Relaxed structures from a DFT study of an O vacancy holding one H in amorphous In-Ga-Zn oxide (In:Ga:Zn = 1:3:2)

They can include metastable forms and reference structures, such as a clean host or a free molecule. Learned potentials proposed many of the starting structures, and made any amorphous part.

A periodic cell (Ga36HIn12O95Zn24, charge +1), relaxed in r2SCAN:
168
Lattice="12.9185 0 0 0 12.9185 0 0 0 12.9185" pbc="T T T"
O 2.446 2.26 0.047
O 10.728 11.774 0.199
Ga 10.321 4.814 0.294
O 2.094 5.183 0.372
Zn 4.785 8.802 0.488
Zn 6.471 1.306 0.694
O 6.665 3.144 0.655
O 4.714 10.905 0.672
O 7.118 12.353 0.679
Zn 7.431 6.324 0.773
Ga 11.061 1.732 0.883
O 1.303 7.907 0.874
O 0.592 10.785 1.128
O 11.381 3.549 1.174
O 11.479 8.148 1.238
In 2.657 11.317 1.173
O 12.553 0.761 1.436
O 5.492 5.588 1.403
O 9.178 5.618 1.432
O 8.59 9.816 1.414
Ga 12.107 11.902 1.415
In 9.014 12.046 1.37
Zn 1.434 1.591 1.657
O 9.694 1.128 1.938
Ga 5.733 11.991 1.92
Ga 5.618 3.898 2.019
Ga 0.011 7.361 2.068
O 2.541 0.138 2.308
O 4.671 8.391 2.346
Zn 10.279 9.22 2.313
In 2.254 4.77 2.418
O 7.271 7.356 2.391
O 5.928 0.834 2.596
O 0.971 3.166 2.686
O 3.95 3.371 2.71
Ga 12.244 3.979 2.789
O 0.08 5.681 2.764
Ga 5.341 6.769 2.82
Zn 7.101 9.194 2.783
O 11.424 10.841 2.88
O 2.573 10.228 2.966
Zn 8.949 6.509 3.163
Zn 2.824 8.229 3.221
O 5.976 10.749 3.22
O 3.245 6.268 3.419
Zn 0.596 10.29 3.421
O 8.7 11.716 3.414
O 6.689 3.672 3.52
O 0.611 8.338 3.526
Zn 9.966 1.799 3.813
O 9.928 8.093 3.841
Ga 6.685 1.839 3.963
O 11.009 3.55 4.09
Ga 2.398 12.704 4.117
Zn 4.208 10.327 4.152
Ga 10.326 11.629 4.199
Ga 3.714 2.635 4.405
O 5.902 6.334 4.517
O 11.086 0.296 4.588
Zn 7.271 11.244 4.617
O 0.78 11.892 4.608
O 2.319 1.482 4.833
O 8.283 1.636 4.767
O 8.791 5.391 4.79
O 7.398 9.205 4.916
O 3.916 12.054 4.852
Ga 7 4.903 4.973
Zn 12.916 7.342 5.027
O 3.899 8.656 5.025
O 5.288 1.922 5.217
Ga 9.183 8.86 5.31
Ga 10.43 4.755 5.43
Zn 3.274 5.728 5.354
Ga 12.571 0.01 5.623
O 3.065 3.861 5.61
O 9.962 10.549 5.646
O 11.644 6.119 5.913
In 5.775 8.061 5.88
O 1.517 6.623 6.107
O 6.734 12.25 6.109
Zn 4.764 0.111 6.211
O 12.527 8.91 6.29
Zn 8.007 0.844 6.505
O 6.273 4.297 6.521
O 12.749 1.518 6.57
In 1.839 2.421 6.722
O 4.221 6.678 6.791
In 2.748 8.171 6.797
O 9.47 8.212 7.01
O 2.272 10.216 6.984
Ga 5.437 2.761 7.127
O 10.339 3.891 7.058
O 9.73 0.345 7.196
Zn 0.367 5.511 7.222
O 6.965 6.923 7.178
O 3.865 1.603 7.33
Ga 0.498 10.169 7.278
O 12.39 11.753 7.297
O 5.491 9.628 7.391
In 11.406 7.75 7.567
Ga 6.415 11.202 7.617
In 10.138 11.302 7.602
In 10.847 1.996 7.663
O 6.822 1.691 7.834
O 0.781 3.812 7.849
In 5.499 5.746 8.106
O 4.866 12.2 8.146
Ga 8.249 7.565 8.243
O 8.11 10.981 8.326
O 4.853 3.837 8.63
H 10.77 9.645 8.604
In 3.834 10.358 8.628
Zn 0.187 0.076 8.744
Zn 10.547 5.018 8.651
O 12.211 6.3 8.729
O 1.628 1.402 8.751
Ga 3.392 0.602 8.85
O 2.975 8.432 8.926
O 0.195 9.342 9.012
O 9.208 6.261 9.16
O 11.983 1.556 9.39
O 9.293 2.212 9.402
Ga 0.411 2.908 9.428
O 2.561 11.892 9.404
Ga 7.567 1.625 9.513
O 7.744 8.424 9.79
O 5.465 6.822 9.931
O 11.534 4.003 9.993
Ga 1.546 8.445 10.038
Ga 11.72 10.164 10.045
O 10.289 11.541 9.968
Ga 8.435 11.439 10.083
Ga 4.878 3.135 10.292
O 3.916 1.548 10.372
Ga 6.002 8.529 10.437
O 5.212 10.216 10.363
O 7.336 12.909 10.36
O 12.773 11.762 10.461
Ga 10.422 2.743 10.739
O 6.691 2.833 10.68
Zn 12.715 5.529 10.672
O 1.116 3.914 10.792
Zn 8.301 6.689 10.798
Ga 1.639 11.458 10.916
O 1.175 6.935 11.002
O 1.774 9.709 11.41
Zn 11.196 12.653 11.367
O 4.157 4.251 11.534
O 11.762 9.077 11.528
O 7.903 10.693 11.637
Zn 5.037 6.025 11.698
In 5.96 11.692 11.74
O 7.079 5.599 11.907
O 10.914 1.497 11.988
Ga 7.476 3.81 12.049
O 9.325 3.767 11.988
Ga 3.404 0.988 12.097
Ga 2.404 3.854 12.059
O 11.43 5.941 12.218
O 9.138 7.753 12.242
O 3.886 7.449 12.334
O 6.417 8.459 12.348
O 2.332 12.422 12.285
Ga 10.941 7.688 12.433
O 5.059 0.483 12.576
Ga 2.195 6.888 12.562
Ga 8.091 9.195 12.651
Zn 0.367 9.338 12.785

A periodic cell (Ga36HIn12O95Zn24, charge +1), relaxed in HSE06:
168
Lattice="12.9185 0 0 0 12.9185 0 0 0 12.9185" pbc="T T T"
O 2.463 2.252 0.032
O 10.727 11.793 0.22
Ga 10.311 4.812 0.299
O 2.105 5.175 0.369
Zn 4.779 8.79 0.482
Zn 6.443 1.298 0.699
O 6.645 3.14 0.659
O 4.706 10.917 0.685
O 7.126 12.346 0.681
Zn 7.426 6.309 0.781
Ga 11.06 1.731 0.88
O 1.282 7.889 0.851
O 0.598 10.8 1.113
O 11.365 3.548 1.18
O 11.474 8.137 1.237
In 2.658 11.333 1.185
O 12.552 0.765 1.427
O 5.515 5.589 1.437
O 9.174 5.623 1.433
O 8.608 9.824 1.395
Ga 12.114 11.908 1.421
In 9.015 12.056 1.378
Zn 1.436 1.596 1.644
O 9.704 1.121 1.94
Ga 5.75 11.971 1.918
Ga 5.618 3.899 2.035
Ga 0.009 7.357 2.06
O 2.53 0.141 2.316
O 4.637 8.367 2.333
Zn 10.297 9.229 2.311
In 2.255 4.771 2.411
O 7.272 7.381 2.385
O 5.935 0.814 2.599
O 0.974 3.178 2.67
O 3.952 3.377 2.724
O 0.066 5.68 2.749
Ga 12.245 3.979 2.784
Ga 5.387 6.797 2.823
Zn 7.184 9.219 2.803
O 11.439 10.846 2.884
O 2.571 10.225 2.956
Zn 8.946 6.511 3.167
Zn 2.828 8.214 3.231
O 5.988 10.736 3.22
O 3.202 6.249 3.445
Zn 0.61 10.288 3.428
O 8.716 11.679 3.409
O 6.69 3.666 3.53
O 0.607 8.331 3.517
Zn 9.968 1.79 3.818
O 9.893 8.116 3.838
Ga 6.678 1.834 3.963
O 11.017 3.547 4.087
Zn 4.203 10.328 4.138
Ga 2.398 12.715 4.123
Ga 10.336 11.615 4.203
Ga 3.713 2.646 4.419
O 5.924 6.351 4.517
O 11.085 0.28 4.602
Zn 7.271 11.252 4.622
O 0.783 11.904 4.608
O 2.327 1.486 4.844
O 8.275 1.608 4.757
O 8.796 5.375 4.787
O 7.4 9.213 4.938
O 3.907 12.051 4.853
Ga 7.002 4.906 4.975
Zn 0.024 7.336 5.031
O 3.908 8.662 5.037
O 5.287 1.925 5.214
Ga 9.179 8.867 5.327
Ga 10.436 4.743 5.428
Zn 3.247 5.725 5.37
Ga 12.575 0.011 5.629
O 3.056 3.855 5.626
O 9.963 10.549 5.656
O 11.649 6.11 5.901
In 5.772 8.067 5.886
O 1.516 6.642 6.147
O 6.734 12.249 6.118
Zn 4.765 0.114 6.205
O 12.524 8.91 6.286
Zn 8.015 0.843 6.511
O 6.269 4.3 6.515
O 12.752 1.523 6.565
In 1.842 2.418 6.727
O 4.221 6.681 6.792
In 2.765 8.177 6.808
O 9.473 8.182 7.01
O 2.258 10.2 7.002
Ga 5.448 2.765 7.133
O 10.352 3.877 7.052
O 9.741 0.349 7.212
Zn 0.361 5.507 7.24
O 6.952 6.934 7.179
O 3.879 1.611 7.333
Ga 0.485 10.162 7.285
O 12.404 11.758 7.291
O 5.484 9.635 7.398
In 11.409 7.737 7.529
Ga 6.411 11.204 7.622
In 10.138 11.307 7.603
In 10.859 1.994 7.668
O 6.834 1.703 7.84
O 0.798 3.809 7.855
In 5.497 5.753 8.097
O 4.859 12.197 8.143
Ga 8.247 7.545 8.243
O 8.109 11.001 8.327
O 4.88 3.848 8.631
H 10.775 9.693 8.555
In 3.832 10.362 8.632
Zn 0.194 0.077 8.744
O 1.639 1.397 8.735
Zn 10.524 5.009 8.655
O 12.173 6.303 8.716
Ga 3.4 0.601 8.843
O 2.966 8.448 8.929
O 0.171 9.335 9.013
O 9.15 6.213 9.157
O 11.997 1.563 9.378
O 9.296 2.214 9.412
Ga 0.42 2.903 9.424
O 2.573 11.894 9.413
Ga 7.571 1.631 9.52
O 7.751 8.424 9.778
O 5.476 6.839 9.911
O 11.523 4.001 9.995
Ga 1.535 8.444 10.032
O 10.292 11.53 9.991
Ga 11.726 10.178 10.057
Ga 8.441 11.444 10.081
Ga 4.878 3.135 10.284
O 3.913 1.554 10.362
Ga 6.015 8.543 10.425
O 5.221 10.225 10.358
O 7.348 12.913 10.361
O 12.781 11.77 10.464
O 6.685 2.83 10.686
Ga 10.41 2.755 10.749
Zn 12.702 5.52 10.679
O 1.105 3.899 10.8
Zn 8.286 6.691 10.802
Ga 1.644 11.46 10.918
O 1.175 6.927 10.987
O 1.757 9.709 11.394
Zn 11.193 12.655 11.379
O 4.143 4.255 11.506
O 11.754 9.078 11.529
O 7.89 10.689 11.622
Zn 5.024 6.032 11.657
In 5.97 11.689 11.733
O 7.065 5.593 11.91
O 10.914 1.507 11.986
O 9.31 3.764 12.002
Ga 3.412 0.978 12.081
Ga 2.404 3.847 12.053
Ga 7.461 3.808 12.057
O 11.409 5.944 12.219
O 9.135 7.763 12.233
O 3.874 7.44 12.326
O 6.414 8.473 12.338
O 2.348 12.413 12.284
Ga 10.933 7.691 12.434
O 5.071 0.473 12.539
Ga 2.187 6.877 12.551
Ga 8.088 9.2 12.643
Zn 0.37 9.341 12.783

A periodic cell (Ga36HIn12O95Zn24, net moment 1 μB), relaxed in r2SCAN:
168
Lattice="12.9185 0 0 0 12.9185 0 0 0 12.9185" pbc="T T T"
O 2.432 2.264 0.009
Zn 0.551 9.357 0.049
Ga 10.366 4.883 0.23
O 10.706 11.88 0.205
O 2.088 5.172 0.346
Zn 4.785 8.807 0.506
O 6.66 3.141 0.616
Zn 6.47 1.299 0.683
Zn 7.521 6.342 0.728
O 4.763 10.914 0.693
O 7.13 12.354 0.677
Ga 11.054 1.757 0.834
O 1.382 7.883 1.032
O 11.426 3.578 1.081
O 11.38 7.919 1.204
In 2.72 11.353 1.188
O 5.51 5.596 1.348
O 0.642 10.86 1.278
O 12.541 0.782 1.424
O 9.171 5.506 1.43
O 8.577 9.822 1.447
Ga 12.085 11.917 1.412
In 9.022 12.054 1.395
Zn 1.432 1.577 1.624
O 9.678 1.167 1.892
Ga 5.62 3.906 1.975
Ga 5.801 11.966 1.962
Ga 12.852 7.343 2.105
Zn 10.306 9.116 2.245
O 2.612 0.18 2.295
In 2.229 4.776 2.404
O 7.313 7.32 2.381
O 4.756 8.394 2.362
O 5.935 0.828 2.588
O 0.986 3.137 2.672
O 3.955 3.386 2.678
Ga 12.253 3.95 2.732
O 0.125 5.632 2.703
Ga 5.393 6.75 2.793
Zn 7.113 9.151 2.815
O 11.331 10.817 2.806
O 2.63 10.174 2.936
Zn 9.003 6.465 3.123
Zn 2.853 8.203 3.162
O 6.006 10.725 3.267
O 3.275 6.271 3.367
Zn 0.638 10.286 3.369
O 8.654 11.813 3.437
O 6.673 3.674 3.49
O 0.453 8.367 3.569
Zn 9.962 1.733 3.776
O 9.962 8.034 3.848
Ga 6.693 1.844 3.94
O 10.989 3.47 3.986
Ga 2.421 12.731 4.093
Zn 4.22 10.315 4.161
Ga 10.298 11.569 4.168
Ga 3.732 2.662 4.379
O 5.901 6.324 4.513
O 0.79 11.921 4.501
O 11.067 0.229 4.583
Zn 7.328 11.161 4.675
O 2.347 1.499 4.813
O 8.283 1.675 4.766
O 8.788 5.354 4.754
O 3.909 12.044 4.851
Ga 7.001 4.886 4.954
O 3.896 8.65 5.03
O 7.445 9.128 4.959
Zn 12.753 7.423 5.119
O 5.295 1.927 5.196
Ga 10.437 4.678 5.317
Zn 3.279 5.763 5.314
Ga 9.246 8.739 5.365
Ga 12.601 0.012 5.571
O 3.074 3.886 5.581
O 9.912 10.486 5.599
O 11.737 5.896 5.763
In 5.763 8.049 5.888
O 1.541 6.663 5.998
O 6.725 12.23 6.113
Zn 4.769 0.119 6.193
O 12.724 1.595 6.42
Zn 7.968 0.854 6.478
O 6.267 4.305 6.513
O 12.521 8.803 6.534
In 1.823 2.434 6.674
O 4.212 6.693 6.8
In 2.708 8.183 6.79
O 10.246 3.812 6.965
Zn 0.384 5.512 7.029
O 2.241 10.223 7.009
Ga 5.43 2.771 7.117
O 9.55 8.051 7.074
O 9.686 0.333 7.162
O 6.966 6.919 7.222
O 12.5 11.841 7.226
O 3.867 1.615 7.306
O 5.476 9.626 7.402
Ga 0.467 10.194 7.359
In 10.117 11.322 7.543
In 10.871 1.936 7.589
Ga 6.398 11.205 7.636
O 6.802 1.685 7.83
O 0.757 3.83 7.793
In 5.469 5.757 8.127
In 11.427 7.995 8.136
O 4.842 12.206 8.139
H 10.923 9.96 8.235
Ga 8.237 7.608 8.268
O 8.087 10.962 8.335
Zn 10.913 4.896 8.353
O 4.85 3.841 8.629
O 12.291 6.208 8.647
In 3.804 10.37 8.626
O 1.621 1.408 8.689
Zn 0.204 0.029 8.801
Ga 3.38 0.613 8.826
O 2.941 8.444 8.941
O 0.173 9.429 9.152
O 11.997 1.561 9.316
O 9.296 2.171 9.366
Ga 0.426 2.908 9.375
O 2.551 11.912 9.43
Ga 7.569 1.603 9.502
O 7.687 8.422 9.802
O 11.531 3.998 9.938
O 5.392 6.821 9.959
O 10.695 8.339 10.079
Ga 1.565 8.508 10.113
Ga 8.445 11.408 10.092
O 10.283 11.484 10.054
O 3.894 1.57 10.346
Ga 4.893 3.136 10.29
Ga 11.58 10.043 10.291
O 5.18 10.217 10.367
O 7.339 12.887 10.352
Ga 5.917 8.517 10.47
O 12.777 11.813 10.486
Zn 12.72 5.542 10.634
O 6.705 2.831 10.663
Ga 10.399 2.764 10.692
O 1.132 3.937 10.732
Zn 8.315 6.797 10.786
Ga 1.611 11.477 10.947
O 1.119 7.013 11.075
Zn 11.204 12.672 11.357
O 4.166 4.247 11.533
O 1.865 9.748 11.491
O 7.865 10.658 11.633
In 5.96 11.69 11.742
Zn 5.044 6.018 11.764
O 10.944 1.537 11.934
O 9.342 3.794 11.944
O 7.103 5.613 11.861
Ga 7.499 3.822 12.027
Ga 2.399 3.857 12.024
O 11.843 9.454 12.021
Ga 3.41 0.997 12.074
O 11.393 5.999 12.077
Ga 10.963 7.811 12.141
O 9.101 7.718 12.339
O 2.349 12.433 12.306
O 3.868 7.458 12.357
O 6.399 8.448 12.354
O 5.075 0.504 12.524
Ga 2.176 6.897 12.611
Ga 8.075 9.193 12.688

A periodic cell (Ga36HIn12O95Zn24, net moment 1 μB), relaxed in HSE06:
168
Lattice="12.9185 0 0 0 12.9185 0 0 0 12.9185" pbc="T T T"
Zn 0.553 9.364 0.044
Ga 10.355 4.876 0.231
O 10.713 11.882 0.227
O 2.1 5.163 0.343
Zn 4.782 8.788 0.499
O 6.637 3.136 0.621
Zn 6.435 1.291 0.685
Zn 7.51 6.325 0.732
O 4.757 10.92 0.7
O 7.137 12.348 0.673
Ga 11.057 1.754 0.832
O 1.366 7.87 1.008
O 11.409 3.574 1.088
O 11.387 7.922 1.205
In 2.724 11.365 1.2
O 0.651 10.867 1.27
O 12.544 0.785 1.415
O 9.169 5.517 1.425
O 5.544 5.599 1.386
O 8.601 9.834 1.422
Ga 12.098 11.923 1.422
In 9.024 12.067 1.39
Zn 1.437 1.583 1.615
O 9.691 1.157 1.893
Ga 5.618 3.908 1.994
Ga 5.816 11.945 1.953
Ga 12.858 7.339 2.101
Zn 10.33 9.134 2.24
O 2.603 0.179 2.302
O 4.713 8.366 2.348
In 2.222 4.779 2.397
O 7.322 7.356 2.366
O 5.944 0.804 2.588
O 0.987 3.146 2.66
O 3.955 3.392 2.692
Ga 12.252 3.947 2.729
O 0.113 5.625 2.677
Ga 5.454 6.784 2.795
Zn 7.219 9.186 2.837
O 11.354 10.826 2.815
O 2.632 10.168 2.926
Zn 9.001 6.468 3.126
Zn 2.863 8.184 3.177
O 6.02 10.711 3.258
O 3.219 6.249 3.405
Zn 0.654 10.283 3.368
O 8.671 11.774 3.42
O 6.673 3.664 3.5
O 0.446 8.361 3.566
Zn 9.963 1.732 3.778
O 9.924 8.066 3.837
Ga 6.684 1.835 3.939
O 10.995 3.467 3.987
Zn 4.219 10.312 4.145
Ga 2.423 12.738 4.099
Ga 10.309 11.571 4.165
Ga 3.729 2.671 4.391
O 5.94 6.343 4.508
O 0.796 11.93 4.502
O 11.072 0.224 4.593
O 8.797 5.339 4.746
Zn 7.323 11.181 4.673
O 2.355 1.5 4.824
O 8.273 1.642 4.751
O 3.906 12.04 4.849
Ga 7.008 4.886 4.954
O 3.912 8.656 5.045
O 7.448 9.144 4.975
Zn 12.777 7.432 5.14
O 5.293 1.928 5.194
Ga 10.446 4.67 5.321
Zn 3.223 5.755 5.339
Ga 9.248 8.762 5.37
Ga 12.607 0.013 5.577
O 3.072 3.875 5.604
O 9.911 10.505 5.602
O 11.748 5.887 5.729
In 5.767 8.05 5.889
O 1.529 6.681 6.064
O 6.732 12.231 6.123
Zn 4.769 0.117 6.188
O 12.73 1.596 6.42
Zn 7.978 0.862 6.485
O 6.269 4.303 6.506
O 12.49 8.816 6.542
In 1.828 2.432 6.681
O 4.22 6.691 6.793
In 2.733 8.182 6.806
O 10.258 3.812 6.97
Zn 0.33 5.499 7.045
O 2.233 10.2 7.024
Ga 5.438 2.772 7.119
O 9.551 8.068 7.071
O 9.702 0.349 7.178
O 6.964 6.918 7.219
O 12.521 11.845 7.222
O 3.879 1.614 7.311
O 5.483 9.624 7.409
Ga 0.46 10.19 7.364
In 10.105 11.335 7.536
In 10.89 1.949 7.586
Ga 6.398 11.203 7.638
O 6.811 1.695 7.834
O 0.782 3.828 7.798
In 5.468 5.757 8.112
In 11.42 8.003 8.139
O 4.84 12.196 8.133
Ga 8.235 7.619 8.247
H 10.937 10.003 8.234
O 8.089 10.975 8.34
Zn 10.784 4.917 8.421
O 4.873 3.848 8.625
O 12.221 6.197 8.637
In 3.809 10.371 8.628
O 1.628 1.402 8.68
Zn 0.202 0.034 8.801
Ga 3.383 0.609 8.822
O 2.945 8.458 8.945
O 0.169 9.426 9.152
O 12.005 1.576 9.303
O 9.289 2.18 9.377
Ga 0.431 2.91 9.365
O 2.571 11.909 9.439
Ga 7.568 1.608 9.508
O 7.694 8.389 9.795
O 11.501 3.997 9.948
O 5.401 6.833 9.93
O 10.684 8.356 10.058
Ga 1.563 8.508 10.109
Ga 8.452 11.42 10.094
O 10.283 11.48 10.079
O 3.892 1.569 10.338
Ga 4.888 3.133 10.279
Ga 11.572 10.037 10.289
O 5.191 10.217 10.363
O 7.345 12.891 10.352
Ga 5.93 8.522 10.46
O 12.788 11.819 10.486
Zn 12.7 5.539 10.625
O 6.694 2.827 10.669
Ga 10.388 2.76 10.704
O 1.109 3.923 10.74
Zn 8.316 6.785 10.799
Ga 1.616 11.475 10.944
O 1.124 7.004 11.057
Zn 11.215 12.66 11.375
O 4.145 4.248 11.502
O 1.857 9.746 11.48
O 7.849 10.65 11.614
Zn 5.025 6.019 11.707
In 5.965 11.683 11.735
O 10.935 1.531 11.937
O 7.093 5.602 11.856
Ga 7.482 3.814 12.036
O 9.324 3.784 11.959
Ga 2.391 3.851 12.016
O 11.845 9.438 12.01
Ga 3.412 0.984 12.06
O 11.372 5.999 12.078
Ga 10.961 7.81 12.161
O 3.86 7.442 12.345
O 9.103 7.73 12.331
O 6.399 8.453 12.343
O 2.36 12.421 12.305
O 5.078 0.487 12.495
Ga 2.169 6.886 12.599
Ga 8.073 9.196 12.679
O 2.443 2.255 12.91

A periodic cell (Ga36HIn12O95Zn24, charge -1), relaxed in r2SCAN:
168
Lattice="12.9185 0 0 0 12.9185 0 0 0 12.9185" pbc="T T T"
O 2.417 2.281 0.008
Ga 10.338 4.82 0.235
O 2.087 5.19 0.348
O 10.75 11.795 0.322
Zn 4.792 8.787 0.487
O 6.671 3.137 0.623
Zn 6.461 1.3 0.674
O 4.747 10.896 0.679
O 7.115 12.364 0.674
Zn 7.429 6.315 0.751
Ga 11.075 1.76 0.859
O 1.31 7.927 0.923
O 11.426 3.576 1.114
O 0.613 10.832 1.222
In 2.694 11.332 1.155
O 11.44 8.093 1.304
O 5.485 5.577 1.378
O 9.18 5.587 1.389
O 8.557 9.82 1.444
In 9.003 12.074 1.392
O 12.557 0.795 1.474
Ga 12.111 11.936 1.54
Zn 1.449 1.599 1.639
O 9.672 1.189 1.883
Ga 5.772 11.982 1.949
Ga 5.628 3.885 1.988
Ga 0.006 7.381 2.123
O 2.642 0.185 2.243
Zn 10.253 9.216 2.345
In 2.248 4.779 2.395
O 7.291 7.31 2.388
O 4.755 8.393 2.357
O 5.93 0.842 2.589
O 0.985 3.162 2.68
O 3.955 3.378 2.677
O 0.128 5.66 2.688
Ga 12.254 3.979 2.759
Ga 5.344 6.734 2.815
Zn 7.039 9.14 2.799
O 2.637 10.206 2.931
O 11.391 10.816 2.922
Zn 8.978 6.478 3.129
Zn 2.859 8.231 3.228
O 5.998 10.75 3.257
O 3.264 6.279 3.381
Zn 0.653 10.297 3.397
O 8.675 11.842 3.421
O 6.684 3.664 3.499
O 0.586 8.364 3.581
Zn 9.957 1.776 3.78
O 9.943 8.044 3.853
Ga 6.703 1.83 3.957
O 10.976 3.52 3.998
Ga 2.452 12.754 4.047
Zn 4.225 10.331 4.181
Ga 10.3 11.639 4.221
Ga 3.744 2.663 4.385
O 0.794 11.996 4.393
O 11.115 0.298 4.526
O 5.885 6.312 4.517
Zn 7.354 11.167 4.663
O 2.354 1.508 4.798
O 8.291 1.661 4.78
O 8.783 5.362 4.752
O 3.921 12.068 4.835
O 7.4 9.129 4.911
Ga 7 4.891 4.961
O 3.887 8.651 5.023
Zn 12.8 7.444 5.121
O 5.301 1.928 5.202
Zn 3.222 5.764 5.344
Ga 9.202 8.788 5.343
Ga 10.433 4.713 5.364
Ga 12.663 0.119 5.518
O 3.075 3.89 5.57
O 9.792 10.545 5.582
O 11.72 5.971 5.735
In 5.755 8.056 5.885
O 1.501 6.656 6.067
O 6.713 12.232 6.093
Zn 4.771 0.116 6.202
O 12.728 1.722 6.352
O 12.485 8.924 6.426
Zn 8.028 0.785 6.502
O 6.282 4.287 6.515
In 1.827 2.474 6.68
O 4.206 6.678 6.798
In 2.713 8.158 6.821
O 10.306 3.881 7.008
O 9.524 8.129 7.032
O 2.291 10.197 6.979
O 9.768 0.306 7.116
Ga 5.457 2.75 7.125
Zn 0.224 5.521 7.094
O 12.779 11.981 7.128
O 6.952 6.921 7.167
O 3.867 1.623 7.304
Ga 0.509 10.26 7.282
O 5.465 9.639 7.378
In 10.855 1.975 7.543
Ga 6.401 11.211 7.631
In 10.264 11.233 7.606
O 6.823 1.659 7.827
O 0.841 3.904 7.827
In 11.405 8.074 8.006
In 5.499 5.746 8.105
O 4.834 12.21 8.139
Ga 8.268 7.506 8.235
O 8.065 11.024 8.355
O 4.869 3.832 8.625
Zn 10.527 5.037 8.58
In 3.813 10.362 8.627
O 1.613 1.444 8.697
O 12.171 6.295 8.669
Zn 0.178 0.078 8.785
Ga 3.359 0.623 8.818
O 2.937 8.444 8.95
O 0.175 9.422 9.049
O 9.067 6.106 9.156
O 11.978 1.612 9.296
O 9.29 2.149 9.384
Ga 0.396 2.97 9.359
O 2.546 11.915 9.411
Ga 7.564 1.588 9.513
H 10.591 8.664 9.591
O 7.729 8.381 9.772
O 11.523 4.023 9.946
O 5.415 6.819 9.931
Ga 1.521 8.502 10.075
Ga 11.557 10.138 10.073
Ga 8.384 11.405 10.109
Ga 4.883 3.133 10.287
O 3.895 1.559 10.351
Ga 6.002 8.515 10.435
O 5.159 10.179 10.374
O 10.181 11.406 10.381
O 7.302 12.904 10.406
O 12.742 11.807 10.466
Zn 12.687 5.569 10.598
Ga 10.462 2.703 10.666
O 6.691 2.822 10.668
O 1.101 3.95 10.754
Zn 8.34 6.701 10.817
Ga 1.59 11.485 10.909
O 1.14 6.976 11.016
O 1.812 9.753 11.448
O 4.151 4.252 11.52
Zn 11.201 12.612 11.483
O 7.741 10.626 11.629
Zn 5.033 6.029 11.707
O 11.854 9.148 11.659
In 5.898 11.69 11.736
O 7.087 5.583 11.891
O 11.004 1.513 11.96
O 9.352 3.732 11.952
Ga 7.508 3.799 12.018
Ga 2.383 3.875 12.018
Ga 3.38 1.003 12.075
O 11.411 5.98 12.161
O 9.166 7.794 12.241
O 2.32 12.433 12.28
O 3.862 7.441 12.361
O 6.417 8.368 12.361
Ga 10.978 7.738 12.452
O 5.029 0.494 12.567
Ga 2.159 6.907 12.574
Ga 8.062 9.187 12.682
Zn 0.424 9.402 12.855
